Relaxed structures from a DFT study of Fe on W's site beside an adatom of H in free-standing monolayer 2H-WSe2

They can include metastable forms and reference structures, such as a clean host or a free molecule. Learned potentials proposed many of the starting structures, and made any amorphous part.

A slab (FeHSe72W35, charge -1, net moment 2 μB), relaxed in r2SCAN+rVV10:
109
Lattice="19.7951 0 0 -9.8975 17.143 0 0 0 19" pbc="T T F"
Se -1.653 4.814 7.641
Se 4.902 16.167 7.641
Se 6.592 1.894 7.731
Se 9.885 1.902 7.692
Se 13.182 1.902 7.666
Se 16.489 1.908 7.65
Se 0.004 1.963 7.669
Se 4.949 4.749 7.72
Se 1.662 4.765 7.69
Se 8.242 4.759 7.705
Se 11.539 4.766 7.686
Se 14.841 4.776 7.666
Se -3.302 7.64 7.681
Se 0.007 7.631 7.687
Se 3.306 7.616 7.7
Se 6.601 7.617 7.708
Se 9.897 7.625 7.705
Se 13.192 7.631 7.692
Se -4.952 10.492 7.709
Se -1.653 10.487 7.694
Se 1.65 10.476 7.692
Se 4.955 10.472 7.7
Se 8.259 10.482 7.72
Se 11.553 10.487 7.731
Se -3.32 13.345 7.738
Se -0.011 13.331 7.694
Se 3.293 13.321 7.687
Se 6.603 13.321 7.69
Se -1.665 16.185 7.709
Se 1.63 16.183 7.681
Se 8.2 16.158 7.67
Se 3.321 1.859 7.755
Se 9.948 13.336 7.755
Se -6.612 13.363 7.765
Se -4.982 16.187 7.765
Se -8.425 16.292 8.079
Fe 19.386 0.236 9.189
W -1.654 2.929 9.297
W 11.546 2.855 9.343
W 14.84 2.861 9.315
W -3.297 5.726 9.332
W -0.008 5.72 9.343
W 13.198 5.716 9.343
W 4.94 14.29 9.342
W 3.29 17.135 9.332
W 6.534 17.111 9.297
W 1.712 2.888 9.374
W 4.953 2.856 9.402
W 8.255 2.856 9.372
W 3.293 5.72 9.371
W 6.601 5.715 9.373
W 9.898 5.714 9.361
W -4.947 8.573 9.358
W -1.648 8.578 9.351
W 1.654 8.575 9.357
W 4.948 8.572 9.368
W 8.248 8.569 9.374
W 11.551 8.566 9.373
W -6.579 11.426 9.398
W -3.293 11.421 9.377
W 0.002 11.428 9.359
W 3.299 11.423 9.357
W 6.59 11.431 9.371
W 9.901 11.425 9.403
W 8.253 14.216 9.374
W -4.95 14.286 9.433
W -1.64 14.284 9.377
W 1.645 14.281 9.35
W -3.287 17.127 9.398
W 0 17.141 9.358
W 3.378 0.02 9.504
W 11.568 14.207 9.504
Se -0.021 1.872 10.906
Se 16.503 1.9 10.95
Se 8.266 16.226 10.906
Se 9.914 1.903 11.022
Se 13.207 1.904 10.993
Se -1.656 4.771 11.008
Se 1.632 4.781 11.034
Se 4.951 4.779 11.044
Se 8.256 4.763 11.033
Se 11.556 4.756 11.012
Se 14.852 4.753 10.993
Se -3.294 7.613 11.011
Se -0.002 7.619 11.012
Se 3.295 7.624 11.032
Se 6.597 7.62 11.036
Se 9.9 7.611 11.033
Se 13.206 7.606 11.022
Se -4.929 10.452 11.043
Se -1.637 10.467 11.029
Se 1.651 10.475 11.023
Se 4.942 10.477 11.032
Se 8.234 10.466 11.044
Se 0.014 13.327 11.029
Se 3.298 13.334 11.012
Se 6.573 13.34 11.034
Se -1.619 16.185 11.043
Se 1.657 16.189 11.011
Se 4.937 16.192 11.008
H -9.245 16.767 10.999
Se 3.309 1.949 11.098
Se 6.621 1.908 11.052
Se 11.555 10.454 11.053
Se -6.546 13.263 11.125
Se -3.27 13.316 11.054
Se 9.864 13.301 11.099
Se -4.862 16.18 11.125
Se -7.988 16.041 11.359

A slab (FeHSe72W35, charge -1, net moment 4 μB), relaxed in r2SCAN+rVV10:
109
Lattice="19.7951 0 0 -9.8975 17.143 0 0 0 19" pbc="T T F"
Se 9.895 1.903 7.728
Se 13.199 1.899 7.711
Se 16.525 1.888 7.721
Se 0.02 1.993 7.705
Se -1.648 4.812 7.698
Se 1.668 4.78 7.734
Se 4.954 4.757 7.748
Se 8.249 4.759 7.736
Se 11.549 4.761 7.724
Se 14.853 4.763 7.711
Se -3.301 7.638 7.721
Se 0.005 7.635 7.724
Se 3.305 7.624 7.731
Se 6.602 7.617 7.739
Se 9.901 7.62 7.736
Se 13.198 7.623 7.728
Se -4.954 10.489 7.739
Se -1.655 10.487 7.728
Se 1.645 10.478 7.727
Se 4.947 10.469 7.731
Se 8.254 10.474 7.748
Se -0.013 13.333 7.728
Se 3.288 13.321 7.724
Se 6.592 13.308 7.733
Se 8.18 16.127 7.701
Se -1.662 16.189 7.739
Se 1.632 16.183 7.72
Se 4.906 16.165 7.697
Se 3.315 1.885 7.779
Se 6.597 1.9 7.757
Se 11.551 10.481 7.757
Se -3.32 13.346 7.762
Se 9.923 13.33 7.777
Se -6.614 13.355 7.777
Se -4.974 16.194 7.776
Se -8.351 16.251 7.978
Fe 19.557 0.138 9.297
W -1.618 2.927 9.361
W 1.702 2.899 9.417
W 4.957 2.863 9.428
W 8.259 2.857 9.403
W 11.555 2.851 9.383
W 14.856 2.851 9.367
W -3.298 5.729 9.378
W -0.002 5.733 9.388
W 3.304 5.734 9.405
W 6.605 5.715 9.404
W 9.903 5.711 9.395
W 13.206 5.711 9.384
W -4.948 8.574 9.393
W -1.648 8.582 9.389
W 1.653 8.579 9.394
W 4.948 8.572 9.4
W 8.251 8.565 9.404
W 11.553 8.563 9.403
W -6.585 11.427 9.422
W -3.298 11.425 9.407
W -0.003 11.431 9.394
W 3.294 11.422 9.393
W 6.584 11.414 9.404
W 9.896 11.419 9.427
W 8.238 14.22 9.414
W -4.957 14.291 9.447
W -1.646 14.287 9.406
W 1.641 14.279 9.388
W 4.931 14.278 9.386
W -3.291 17.132 9.423
W -0.001 17.141 9.393
W 3.287 17.135 9.377
W 6.554 17.08 9.361
W 3.367 0.029 9.498
W 11.554 14.214 9.497
Se 13.214 1.901 11.039
Se 16.53 1.884 10.998
Se 0.001 1.973 11.045
Se 14.858 4.749 11.039
Se 11.56 4.755 11.049
Se 8.191 16.157 11.04
Se 3.315 1.949 11.117
Se 6.62 1.909 11.079
Se 9.914 1.903 11.058
Se -1.654 4.79 11.053
Se 1.65 4.798 11.071
Se 4.957 4.781 11.076
Se 8.259 4.762 11.065
Se -3.296 7.621 11.051
Se 0 7.631 11.055
Se 3.298 7.632 11.068
Se 6.599 7.619 11.066
Se 9.903 7.61 11.065
Se 13.206 7.606 11.058
Se -4.937 10.46 11.073
Se -1.644 10.475 11.064
Se 1.646 10.479 11.059
Se 4.938 10.471 11.067
Se 8.236 10.46 11.075
Se 11.554 10.456 11.078
Se -6.564 13.282 11.133
Se -3.284 13.325 11.078
Se 0.004 13.33 11.063
Se 3.289 13.328 11.054
Se 6.568 13.315 11.069
Se 9.866 13.298 11.115
Se -4.885 16.186 11.134
Se -1.629 16.188 11.073
Se 1.649 16.187 11.05
Se 4.922 16.18 11.052
H -9.344 16.835 11.137
Se -8.043 16.072 11.303

A slab (FeHSe72W35, charge -1, net moment 6 μB), relaxed in r2SCAN+rVV10:
109
Lattice="19.7951 0 0 -9.8975 17.143 0 0 0 19" pbc="T T F"
Se 3.315 1.907 7.23
Se -0.022 2 7.229
Se -1.668 4.822 7.24
Se 1.654 4.798 7.244
Se -8.127 16.104 7.161
Se -4.903 16.174 7.247
Se 6.614 1.903 7.257
Se 9.906 1.902 7.277
Se 13.201 1.894 7.302
Se 16.506 1.869 7.347
Se 4.953 4.772 7.257
Se 8.254 4.764 7.271
Se 11.551 4.758 7.288
Se 14.844 4.754 7.291
Se -3.308 7.63 7.282
Se -0.001 7.638 7.27
Se 3.3 7.634 7.264
Se 6.601 7.625 7.277
Se 9.897 7.621 7.285
Se 13.194 7.617 7.286
Se -4.947 10.47 7.28
Se -1.648 10.478 7.275
Se 1.649 10.483 7.278
Se 4.945 10.478 7.286
Se 8.243 10.482 7.303
Se 11.541 10.475 7.294
Se -6.583 13.302 7.275
Se -3.287 13.321 7.271
Se 0.006 13.329 7.279
Se 3.302 13.331 7.309
Se 6.588 13.337 7.315
Se 9.871 13.338 7.321
Se -1.633 16.181 7.267
Se 1.648 16.185 7.293
Se 4.922 16.166 7.295
Se 8.31 16.243 7.561
Fe 0.393 0.062 8.794
W 9.891 -0.002 8.945
W 1.681 2.892 8.889
W 4.953 2.856 8.909
W 8.251 2.857 8.932
W -1.645 2.976 8.929
W -3.3 5.729 8.948
W -0.01 5.73 8.925
W 3.299 5.731 8.921
W 6.598 5.713 8.931
W 9.896 5.713 8.945
W -4.952 8.575 8.95
W -1.65 8.58 8.942
W 1.652 8.577 8.937
W 4.943 8.568 8.942
W -3.295 11.423 8.943
W -0.003 11.427 8.945
W -8.223 14.247 8.942
W -4.932 14.277 8.93
W -1.644 14.281 8.939
W -6.549 17.139 8.892
W -3.279 17.137 8.924
W 11.544 2.852 8.953
W 14.838 2.861 8.969
W 13.198 5.715 8.952
W 8.245 8.566 8.952
W 11.547 8.566 8.953
W -6.585 11.415 8.952
W 3.291 11.415 8.957
W 6.574 11.418 8.969
W 9.9 11.424 8.969
W 8.207 14.184 9.036
W 1.637 14.279 8.958
W 4.934 14.282 8.993
W 3.283 17.128 8.973
W 6.45 17.092 9.032
Se -0.01 1.908 10.513
Se 3.299 1.899 10.559
Se 6.592 1.905 10.585
Se 9.886 1.905 10.609
Se 13.185 1.908 10.629
Se 16.523 1.929 10.61
Se -1.643 4.814 10.629
Se 1.654 4.764 10.579
Se 4.943 4.755 10.582
Se 8.241 4.758 10.6
Se 11.542 4.762 10.612
Se 14.846 4.772 10.621
Se -3.299 7.631 10.611
Se 0.005 7.624 10.599
Se 3.294 7.613 10.602
Se 6.591 7.607 10.606
Se 9.895 7.612 10.614
Se 13.197 7.618 10.617
Se -4.94 10.474 10.617
Se -1.649 10.476 10.611
Se 1.638 10.467 10.614
Se 4.93 10.45 10.623
Se 8.243 10.461 10.624
Se 11.556 10.465 10.622
Se -6.574 13.325 10.608
Se -3.295 13.332 10.603
Se -0.012 13.326 10.616
Se 3.27 13.311 10.63
Se 9.936 13.315 10.644
Se -8.195 16.174 10.587
Se -4.935 16.194 10.583
Se -1.655 16.187 10.604
Se 1.616 16.185 10.623
Se 6.548 13.272 10.678
Se 8.185 16.148 10.7
Se 4.85 16.161 10.703
H 7.364 15.653 11.839

A slab (FeHSe72W35, charge -1, net moment 2 μB), relaxed in HSE06:
109
Lattice="19.7233 0 0 -9.8616 17.0809 0 0 0 19" pbc="T T F"
Se 3.279 1.893 7.235
Se 6.584 1.893 7.248
Se -0.02 1.983 7.236
Se 1.644 4.81 7.218
Se 4.931 4.755 7.248
Se -8.154 16.072 7.236
Se -4.874 16.099 7.218
Se 9.869 1.896 7.273
Se 13.147 1.894 7.303
Se 16.398 1.878 7.312
Se 8.222 4.747 7.269
Se 11.507 4.744 7.285
Se 14.788 4.745 7.297
Se -1.66 4.766 7.265
Se -3.292 7.597 7.282
Se -0.005 7.612 7.269
Se 3.291 7.614 7.265
Se 6.577 7.598 7.273
Se 9.862 7.593 7.285
Se 13.149 7.591 7.289
Se -4.928 10.431 7.282
Se -1.638 10.441 7.276
Se 8.214 10.438 7.303
Se 11.503 10.434 7.297
Se 1.652 10.452 7.277
Se 4.938 10.453 7.286
Se -6.564 13.26 7.265
Se -3.272 13.27 7.269
Se 0.016 13.285 7.277
Se 3.312 13.299 7.308
Se 6.598 13.31 7.326
Se 9.826 13.262 7.312
Se -1.621 16.124 7.265
Se 1.66 16.13 7.286
Se 4.964 16.139 7.326
Se 8.358 16.212 7.548
Fe 0.37 0.213 8.747
W 9.865 -0.001 8.936
W 4.93 2.846 8.891
W 8.214 2.842 8.922
W 11.494 2.848 8.948
W 1.63 2.934 8.869
W 18.001 2.886 8.935
W -3.282 5.709 8.947
W 0.008 5.707 8.919
W 3.284 5.705 8.911
W 6.568 5.692 8.922
W 9.859 5.692 8.939
W -4.928 8.542 8.948
W -1.646 8.548 8.938
W 4.932 8.544 8.936
W 8.214 8.53 8.948
W 1.645 8.551 8.931
W -6.558 11.383 8.948
W -3.281 11.381 8.938
W 0.005 11.39 8.939
W 11.5 14.145 8.935
W -4.915 14.234 8.919
W -1.633 14.229 8.931
W -6.505 17.025 8.87
W -3.279 17.072 8.911
W 16.374 0.045 9.039
W 14.78 2.854 8.969
W 13.143 5.697 8.95
W 11.506 8.533 8.95
W 3.289 11.386 8.951
W 6.564 11.385 8.965
W 9.862 11.372 8.969
W 1.644 14.236 8.951
W 4.943 14.241 8.988
W 8.227 14.157 9.04
W 3.281 17.072 8.965
Se 0.008 1.848 10.464
Se 3.26 1.882 10.509
Se -8.256 16.163 10.464
Se 6.556 1.895 10.568
Se 9.844 1.897 10.597
Se 13.126 1.903 10.62
Se 4.919 4.73 10.568
Se 8.205 4.737 10.586
Se 11.496 4.746 10.607
Se -1.628 4.763 10.603
Se 1.645 4.758 10.584
Se 14.789 4.766 10.614
Se -3.281 7.6 10.609
Se 0.004 7.596 10.589
Se 3.285 7.588 10.586
Se 6.565 7.577 10.597
Se 9.858 7.582 10.607
Se 13.151 7.592 10.611
Se -4.92 10.439 10.609
Se -1.638 10.441 10.601
Se 1.641 10.436 10.603
Se 4.921 10.423 10.613
Se 8.211 10.415 10.62
Se 11.522 10.424 10.614
Se -6.551 13.289 10.603
Se -3.281 13.286 10.589
Se -0.003 13.284 10.603
Se 3.277 13.279 10.619
Se -4.918 16.126 10.584
Se -1.647 16.131 10.586
Se 1.626 16.131 10.613
Se 16.417 1.952 10.655
Se 6.552 13.241 10.664
Se 9.899 13.241 10.655
Se 4.882 16.135 10.664
Se 8.187 16.114 10.752
H 7.256 15.576 11.782

A slab (FeHSe72W35, charge -1, net moment 4 μB), relaxed in HSE06:
109
Lattice="19.7233 0 0 -9.8616 17.0809 0 0 0 19" pbc="T T F"
Se -0.03 2.023 7.217
Se 1.644 4.813 7.231
Se -8.124 16.043 7.216
Se -4.871 16.098 7.231
Se 3.252 1.877 7.263
Se 6.573 1.892 7.252
Se 9.864 1.897 7.271
Se 13.146 1.897 7.296
Se 16.407 1.892 7.304
Se 4.925 4.746 7.252
Se 8.216 4.743 7.269
Se 11.503 4.744 7.28
Se 14.785 4.749 7.29
Se -1.666 4.78 7.271
Se -3.291 7.603 7.276
Se -0.004 7.616 7.267
Se 3.292 7.615 7.264
Se 6.575 7.593 7.271
Se 9.86 7.59 7.28
Se 13.148 7.59 7.285
Se -4.923 10.428 7.276
Se -1.635 10.443 7.273
Se 8.216 10.435 7.296
Se 11.506 10.429 7.29
Se 1.653 10.453 7.272
Se 4.939 10.45 7.281
Se -6.554 13.247 7.271
Se -3.268 13.269 7.267
Se 0.018 13.286 7.272
Se 3.31 13.298 7.298
Se 6.595 13.303 7.309
Se 9.842 13.262 7.304
Se -1.621 16.124 7.264
Se 1.659 16.132 7.28
Se 4.957 16.141 7.31
Se 8.314 16.187 7.484
Fe 0.266 0.153 8.797
W 9.867 -0.001 8.933
W 4.92 2.841 8.902
W 8.208 2.839 8.924
W 11.493 2.848 8.943
W 1.599 2.938 8.889
W 18.015 2.895 8.937
W -3.293 5.721 8.944
W 0.005 5.72 8.923
W 3.287 5.71 8.915
W 6.563 5.689 8.924
W 9.856 5.69 8.937
W 13.141 5.696 8.946
W -4.927 8.542 8.944
W 4.933 8.545 8.933
W 8.213 8.528 8.943
W 11.504 8.532 8.946
W -1.644 8.551 8.936
W 1.645 8.555 8.929
W -6.553 11.368 8.944
W -3.278 11.381 8.936
W 0.009 11.392 8.936
W 3.292 11.388 8.944
W -4.905 14.224 8.923
W -1.63 14.227 8.929
W 1.647 14.237 8.944
W 11.515 14.153 8.937
W -6.518 16.997 8.889
W -3.273 17.072 8.915
W 16.372 0.045 9.015
W 14.78 2.859 8.961
W 6.567 11.385 8.957
W 9.866 11.37 8.961
W 4.944 14.241 8.973
W 8.225 14.155 9.015
W 3.282 17.075 8.957
Se -0.004 1.944 10.544
Se 3.24 1.87 10.515
Se -8.18 16.105 10.544
Se 6.553 1.893 10.573
Se 9.844 1.897 10.595
Se 13.128 1.904 10.612
Se 16.42 1.95 10.641
Se 4.916 4.728 10.574
Se 8.203 4.736 10.586
Se 11.494 4.745 10.603
Se -1.642 4.779 10.599
Se 1.647 4.778 10.587
Se 14.785 4.766 10.611
Se -3.283 7.606 10.608
Se 0.003 7.606 10.592
Se 3.287 7.596 10.586
Se 6.565 7.577 10.595
Se 9.857 7.581 10.603
Se 13.149 7.591 10.606
Se -4.916 10.434 10.607
Se -1.634 10.443 10.598
Se 1.645 10.441 10.6
Se 4.925 10.427 10.607
Se 8.213 10.417 10.612
Se 11.52 10.421 10.611
Se 6.556 13.247 10.649
Se 9.899 13.245 10.641
Se -6.544 13.268 10.599
Se -3.273 13.28 10.591
Se 0.003 13.285 10.6
Se 3.283 13.282 10.61
Se -4.899 16.118 10.587
Se -1.64 16.129 10.586
Se 1.631 16.132 10.607
Se 4.889 16.135 10.649
Se 8.193 16.117 10.695
H 7.316 15.61 11.784

A slab (FeHSe72W35, charge -1, net moment 2 μB), relaxed in HSE06:
109
Lattice="19.7233 0 0 -9.8616 17.0809 0 0 0 19" pbc="T T F"
Se 4.875 16.101 7.65
Se 6.572 1.891 7.741
Se 9.851 1.896 7.701
Se 13.137 1.894 7.676
Se 16.441 1.895 7.669
Se 0.018 1.974 7.69
Se 4.933 4.74 7.732
Se 8.214 4.743 7.714
Se 11.499 4.748 7.696
Se -1.644 4.808 7.65
Se 1.661 4.757 7.703
Se 14.79 4.757 7.676
Se -3.291 7.616 7.693
Se 0.006 7.608 7.7
Se 3.292 7.594 7.712
Se 6.575 7.591 7.719
Se 9.861 7.596 7.714
Se 13.145 7.601 7.701
Se 1.64 10.44 7.705
Se 4.931 10.432 7.712
Se 8.224 10.439 7.732
Se 11.51 10.444 7.74
Se -4.937 10.456 7.719
Se -1.651 10.452 7.706
Se -3.316 13.301 7.75
Se -0.016 13.284 7.706
Se 3.275 13.271 7.7
Se 6.572 13.264 7.703
Se -1.662 16.128 7.719
Se 1.621 16.123 7.693
Se 8.161 16.078 7.689
Se 3.32 1.865 7.763
Se -6.597 13.316 7.775
Se 9.906 13.272 7.763
Se -4.969 16.136 7.775
Se -8.37 16.219 8.042
Fe 19.334 0.224 9.208
W 11.507 2.843 9.35
W 14.789 2.849 9.322
W -1.641 2.938 9.308
W -3.285 5.708 9.34
W 13.153 5.694 9.35
W 6.496 17.032 9.308
W 3.276 17.072 9.34
W 9.859 -0.001 9.365
W 8.228 2.848 9.379
W 1.724 2.888 9.384
W 4.942 2.853 9.41
W -0.008 5.706 9.353
W 3.282 5.708 9.381
W 6.579 5.697 9.381
W 9.863 5.693 9.368
W -4.931 8.543 9.365
W 1.647 8.547 9.367
W 4.928 8.542 9.378
W 8.218 8.534 9.381
W 11.509 8.531 9.379
W -1.644 8.551 9.359
W -6.558 11.384 9.404
W -3.286 11.383 9.384
W -0.003 11.389 9.368
W 3.283 11.381 9.367
W 6.559 11.384 9.381
W 9.861 11.374 9.41
W 8.222 14.144 9.383
W -4.941 14.24 9.439
W -1.639 14.235 9.384
W 1.634 14.229 9.359
W 4.916 14.235 9.353
W -3.277 17.068 9.404
W 3.36 0.04 9.504
W 11.507 14.151 9.504
Se -0.017 1.886 10.92
Se 16.452 1.889 10.947
Se 8.219 16.152 10.92
Se 9.88 1.897 11.026
Se 13.162 1.897 10.996
Se 8.228 4.747 11.037
Se 11.517 4.738 11.014
Se 14.8 4.734 10.996
Se -1.651 4.766 11.017
Se 1.629 4.771 11.042
Se 4.936 4.769 11.049
Se -3.285 7.589 11.015
Se -0.003 7.597 11.019
Se 3.282 7.602 11.04
Se 6.573 7.592 11.041
Se 9.865 7.582 11.037
Se 13.158 7.576 11.026
Se -4.915 10.417 11.047
Se -1.637 10.433 11.034
Se 1.64 10.44 11.03
Se 4.919 10.437 11.039
Se 8.2 10.422 11.049
Se 0.008 13.281 11.034
Se 3.28 13.285 11.019
Se 6.544 13.284 11.042
Se -1.617 16.129 11.047
Se 1.647 16.131 11.015
Se 4.908 16.127 11.017
Se 6.602 1.904 11.055
Se 3.311 1.955 11.105
Se 11.513 10.411 11.055
Se -6.534 13.217 11.123
Se 9.824 13.236 11.105
Se -3.267 13.273 11.056
Se -4.852 16.13 11.123
H -9.229 16.717 11.19
Se -7.954 15.979 11.35

A slab (FeHSe72W35, charge -1, net moment 4 μB), relaxed in HSE06:
109
Lattice="19.7233 0 0 -9.8616 17.0809 0 0 0 19" pbc="T T F"
Se 9.86 1.896 7.734
Se 13.153 1.892 7.719
Se 16.473 1.876 7.737
Se 0.026 2 7.713
Se 8.22 4.743 7.742
Se 11.508 4.743 7.732
Se 14.8 4.744 7.719
Se -1.642 4.804 7.703
Se 1.665 4.77 7.742
Se -3.291 7.613 7.729
Se 0.004 7.612 7.732
Se 3.291 7.601 7.738
Se 6.576 7.59 7.746
Se 9.864 7.591 7.742
Se 13.15 7.594 7.734
Se 1.636 10.443 7.736
Se 4.925 10.43 7.738
Se -4.938 10.452 7.746
Se -1.653 10.452 7.736
Se -0.017 13.286 7.736
Se 3.272 13.271 7.732
Se 6.563 13.254 7.741
Se -1.659 16.131 7.746
Se 1.624 16.124 7.729
Se 4.88 16.101 7.703
Se 8.143 16.058 7.713
Se 3.309 1.886 7.782
Se 6.574 1.896 7.762
Se 4.937 4.746 7.754
Se 8.22 10.433 7.754
Se 11.507 10.439 7.762
Se -6.596 13.306 7.783
Se -3.313 13.3 7.769
Se 9.883 13.272 7.781
Se -4.96 16.14 7.783
Se -8.297 16.178 7.944
Fe 19.515 0.121 9.31
W 9.857 -0.001 9.397
W 8.231 2.848 9.406
W 11.515 2.84 9.387
W 14.803 2.841 9.372
W -1.606 2.934 9.367
W 1.705 2.894 9.418
W 4.943 2.858 9.429
W -3.287 5.71 9.382
W -0.003 5.718 9.392
W 3.294 5.719 9.409
W 6.583 5.696 9.407
W 9.868 5.69 9.398
W 13.16 5.689 9.387
W -4.932 8.545 9.397
W 4.928 8.542 9.405
W 8.22 8.532 9.407
W 11.51 8.529 9.406
W -1.644 8.554 9.393
W 1.645 8.55 9.399
W -6.565 11.385 9.425
W -3.29 11.386 9.41
W -0.008 11.391 9.399
W 3.279 11.381 9.398
W 6.555 11.369 9.409
W 9.858 11.371 9.429
W -4.945 14.243 9.448
W -1.644 14.237 9.41
W 1.632 14.227 9.393
W 4.908 14.224 9.392
W 8.208 14.157 9.417
W 6.517 17.004 9.367
W -3.28 17.074 9.424
W 3.274 17.072 9.381
W 3.348 0.041 9.494
W 11.499 14.161 9.494
Se 13.167 1.894 11.04
Se 16.477 1.874 10.993
Se 0.004 1.978 11.044
Se 11.519 4.737 11.049
Se 14.805 4.731 11.04
Se 8.152 16.089 11.042
Se 3.31 1.949 11.115
Se 6.597 1.905 11.077
Se 9.878 1.897 11.058
Se 8.23 4.746 11.065
Se -1.649 4.784 11.057
Se 1.647 4.785 11.071
Se 4.94 4.768 11.075
Se -3.287 7.597 11.051
Se -0.002 7.607 11.056
Se 3.285 7.607 11.07
Se 6.575 7.591 11.067
Se 9.867 7.581 11.065
Se 13.158 7.577 11.058
Se -4.922 10.425 11.073
Se -1.643 10.44 11.064
Se 1.636 10.443 11.061
Se 4.916 10.432 11.07
Se 8.203 10.418 11.075
Se 11.51 10.415 11.077
Se -6.549 13.235 11.127
Se 9.828 13.24 11.115
Se -3.279 13.28 11.078
Se -0.001 13.284 11.064
Se 3.273 13.279 11.056
Se 6.541 13.262 11.07
Se -4.875 16.135 11.127
Se -1.627 16.131 11.073
Se 1.639 16.129 11.051
Se 4.895 16.117 11.057
H -9.31 16.769 11.222
Se -8.01 16.012 11.297

A slab (FeHSe72W35, charge -1, net moment 6 μB), relaxed in HSE06:
109
Lattice="19.7233 0 0 -9.8616 17.0809 0 0 0 19" pbc="T T F"
Se 3.305 1.9 7.243
Se -0.023 2.009 7.236
Se -8.092 16.04 7.173
Se 6.592 1.897 7.268
Se 9.871 1.896 7.288
Se 13.152 1.889 7.313
Se 8.225 4.747 7.282
Se 11.509 4.742 7.299
Se 14.79 4.739 7.302
Se -1.662 4.81 7.254
Se 1.65 4.785 7.256
Se 4.937 4.756 7.268
Se -3.295 7.605 7.293
Se 0 7.613 7.281
Se 3.29 7.608 7.275
Se 6.578 7.597 7.287
Se 9.862 7.593 7.296
Se 13.148 7.59 7.298
Se -4.927 10.432 7.292
Se -1.641 10.441 7.287
Se 1.644 10.446 7.289
Se 4.928 10.44 7.296
Se 8.214 10.442 7.313
Se 11.502 10.434 7.305
Se -6.557 13.252 7.286
Se -3.273 13.273 7.283
Se 0.007 13.281 7.29
Se 3.291 13.283 7.318
Se 6.568 13.288 7.325
Se 9.838 13.282 7.329
Se -4.881 16.114 7.256
Se -1.625 16.123 7.278
Se 1.643 16.126 7.303
Se 4.902 16.109 7.305
Se 16.443 1.868 7.356
Se 8.263 16.178 7.546
Fe 0.377 0.067 8.799
W 4.937 2.847 8.917
W 8.222 2.847 8.94
W 1.679 2.887 8.898
W -1.643 2.967 8.936
W -0.008 5.714 8.934
W 3.289 5.712 8.929
W 6.576 5.693 8.939
W 1.647 8.547 8.945
W 4.927 8.538 8.949
W -1.642 8.55 8.95
W -4.913 14.227 8.937
W -1.636 14.229 8.947
W 11.528 14.185 8.947
W -6.515 17.076 8.899
W -3.266 17.074 8.931
W 9.856 -0.001 8.952
W 11.502 2.843 8.961
W 14.782 2.854 8.975
W -3.289 5.712 8.956
W 9.861 5.693 8.952
W 13.15 5.696 8.96
W -4.932 8.544 8.958
W 8.216 8.534 8.959
W 11.506 8.534 8.96
W -6.559 11.373 8.96
W -3.281 11.382 8.951
W -0.001 11.387 8.953
W 3.281 11.375 8.963
W 6.552 11.376 8.975
W 9.865 11.378 8.976
W 8.186 14.132 9.039
W 1.633 14.228 8.965
W 4.917 14.231 8.997
W 6.428 17.035 9.035
W 3.269 17.068 8.98
Se -0.01 1.916 10.524
Se 3.289 1.891 10.561
Se 6.57 1.898 10.589
Se 9.851 1.898 10.613
Se 13.136 1.902 10.633
Se 16.461 1.927 10.612
Se 1.65 4.75 10.584
Se 4.926 4.738 10.587
Se 8.212 4.741 10.604
Se 11.501 4.745 10.616
Se -1.638 4.8 10.631
Se 14.792 4.757 10.625
Se -3.286 7.605 10.616
Se 0.006 7.599 10.604
Se 3.284 7.587 10.606
Se 6.568 7.58 10.609
Se 9.859 7.585 10.618
Se 13.15 7.591 10.621
Se -4.92 10.437 10.622
Se -1.642 10.439 10.616
Se 1.635 10.431 10.617
Se 4.914 10.414 10.627
Se 8.213 10.421 10.627
Se 11.517 10.425 10.625
Se -6.549 13.276 10.612
Se -3.282 13.284 10.607
Se -0.01 13.278 10.62
Se 3.261 13.264 10.633
Se 9.903 13.261 10.648
Se -8.162 16.117 10.587
Se -4.913 16.135 10.589
Se -1.648 16.129 10.608
Se 1.611 16.126 10.627
Se 6.529 13.225 10.677
Se 4.834 16.104 10.703
Se 8.152 16.086 10.698
H 7.326 15.588 11.827
